Relaxed point defects in ZnAgGaSe3 (I-42d)

Each is one defect in a periodic cell, named by the atoms that it adds and removes. Nearby atoms may have rearranged, and its site needn't be the most stable one. Unless it was free, the lattice is the bulk crystal's, which may come from another functional.

One Zn vacancy (Ag16Ga16Se48Zn15), relaxed in r2SCAN:
95
Lattice="11.7514 0 0 5.8757 11.7514 0 -2.9379 14.6893 16.7646" pbc="T T T"
Zn 8.817 8.81 0.01
Zn 5.861 5.909 0.082
Zn 11.774 11.714 0.08
Se 10.202 1.341 1.339
Se 4.301 1.375 1.328
Se 1.552 4.531 1.337
Se 7.456 4.497 1.329
Se 4.257 7.242 1.264
Se 10.214 7.225 1.343
Se 7.422 10.4 1.341
Se 13.369 10.377 1.269
Ag 5.803 8.778 2.634
Ag -0.003 2.941 2.693
Ag 5.874 2.94 2.714
Ga 3.022 5.883 2.743
Ag 11.81 8.862 2.65
Ga 14.608 11.74 2.743
Ga 8.821 5.871 2.78
Ga 8.811 11.755 2.781
Se 1.616 7.338 4.148
Se 4.285 4.396 4.212
Se 10.166 4.416 4.199
Se 7.458 7.357 4.154
Se 4.26 10.288 4.153
Se 10.169 10.279 4.169
Se 7.463 13.214 4.194
Se 13.342 13.231 4.209
Ga 2.938 8.81 5.54
Ga 8.81 8.812 5.548
Ag 5.842 11.733 5.645
Ga 8.812 14.681 5.573
Ga 14.691 14.697 5.573
Ag 0.037 5.899 5.651
Ag 5.894 5.888 5.659
Ag 11.739 11.75 5.672
Se 4.315 7.466 7.033
Se 10.188 7.458 7.028
Se 1.565 10.159 7.034
Se 7.431 10.166 7.026
Se 4.318 13.337 7.042
Se 7.434 16.04 7.045
Se 10.183 13.333 7.057
Se 13.315 16.052 7.051
Zn -0.003 8.812 8.37
Zn 5.872 8.817 8.378
Zn 2.943 11.741 8.377
Zn 8.799 11.745 8.385
Zn 5.876 14.686 8.392
Zn 11.753 14.691 8.385
Zn 8.818 17.632 8.373
Zn 14.693 17.635 8.389
Se 4.529 10.377 9.727
Se 10.391 10.37 9.713
Se 1.359 13.125 9.712
Se 7.221 13.123 9.732
Se 4.518 16.246 9.729
Se 10.397 16.256 9.723
Se 7.226 19.001 9.716
Se 13.105 19.015 9.725
Ag 2.954 14.659 11.116
Ag 8.805 14.699 11.1
Ag 8.818 20.556 11.096
Ag 14.666 20.596 11.119
Ga -0.003 11.75 11.185
Ga 5.87 11.752 11.229
Ga 5.876 17.626 11.199
Ga 11.754 17.633 11.199
Se 4.394 13.075 12.615
Se 10.296 13.105 12.559
Se 1.477 16.284 12.569
Se 7.329 16.273 12.593
Se 4.397 18.972 12.569
Se 10.297 18.986 12.592
Se 7.329 22.151 12.556
Se 13.232 22.187 12.615
Ga 2.94 17.625 13.986
Ga 8.815 17.627 13.968
Ga 8.816 23.42 14.024
Ga 14.687 23.587 14.03
Ag 5.93 14.614 14.122
Ag 0.015 14.683 14.063
Ag 5.866 20.568 14.061
Ag 11.711 20.637 14.116
Se 4.286 16.219 15.419
Se 10.183 16.261 15.421
Se 1.595 19.032 15.422
Se 7.447 18.992 15.423
Se 4.296 22.125 15.435
Se 7.459 24.877 15.438
Se 10.185 22.185 15.496
Se 13.32 24.815 15.51
Zn 8.788 14.66 16.685
Zn 8.845 20.593 16.684
Zn 5.885 17.581 16.756
Zn -0.006 17.67 16.756
